Relaxed surfaces of SiO5TlSb (R-3)

Miller indices refer to the conventional cell with roughly a = 5.3 Å, c = 62.9 Å. A slab's termination, or an adsorbate's site, needn't be the most stable one. Unless it was free, the lattice is the bulk crystal's, which may come from another functional.

A (0001) slab (20 O, 4 Sb, 4 Si and 4 Tl atoms), relaxed in r2SCAN+rVV10 with the first 11 atoms held:
32
Lattice="5.2948 0 0 -2.6474 4.5854 0 0 0 33.342" pbc="T T F"
Tl 0 0 13.81
O 2.013 0 15.326
O -1.007 1.743 15.326
O 1.641 2.842 15.326
Sb 2.647 1.528 16.438
Sb 0 3.057 16.435
O 3.286 0 17.546
O 1.005 1.74 17.546
O -1.643 2.845 17.546
Tl 0 0 19.082
Tl 0 3.057 20.87
O 2.64 0 7.188
O -1.32 2.287 7.188
O 1.327 2.299 7.188
Si 2.647 1.528 7.715
Si 0 3.057 7.715
O 2.647 1.528 9.327
O 0 3.057 9.327
Si 2.647 1.528 10.938
Si 0 3.057 10.938
O 2.649 0 11.464
O -1.324 2.294 11.464
O 1.323 2.292 11.464
O 1.642 0.213 22.405
O 4.289 1.315 22.405
O 2.011 3.057 22.405
Sb 0 0 23.515
Sb 2.647 1.528 23.513
O 3.649 0.207 24.622
O 1.002 1.322 24.622
O 3.291 3.057 24.622
Tl 0 3.057 26.153

A (0001) slab (20 O, 4 Sb, 4 Si and 4 Tl atoms), relaxed in r2SCAN+rVV10:
32
Lattice="5.2948 0 0 -2.6474 4.5854 0 0 0 33.8899" pbc="T T F"
Tl 0 0 7.199
O 2.003 0 8.73
O -1.001 1.734 8.73
O 1.646 2.851 8.73
Sb 2.647 1.528 9.838
Sb 0 3.057 9.837
O 3.282 0 10.948
O 1.007 1.744 10.948
O -1.641 2.842 10.948
Tl 0 0 12.464
O 2.65 0 14.808
O -1.325 2.295 14.808
O 1.322 2.29 14.808
Si 2.647 1.528 15.334
Si 0 3.057 15.334
O 2.647 1.528 16.945
O 0 3.057 16.945
Si 2.647 1.528 18.556
Si 0 3.057 18.556
O 2.645 0 19.082
O -1.322 2.29 19.082
O 1.325 2.295 19.082
Tl 0 0 21.426
O 2.013 0 22.942
O -1.007 1.743 22.942
O 1.641 2.842 22.942
Sb 2.647 1.528 24.053
Sb 0 3.057 24.052
O 3.292 0 25.16
O 1.001 1.734 25.16
O -1.646 2.851 25.16
Tl 0 0 26.691
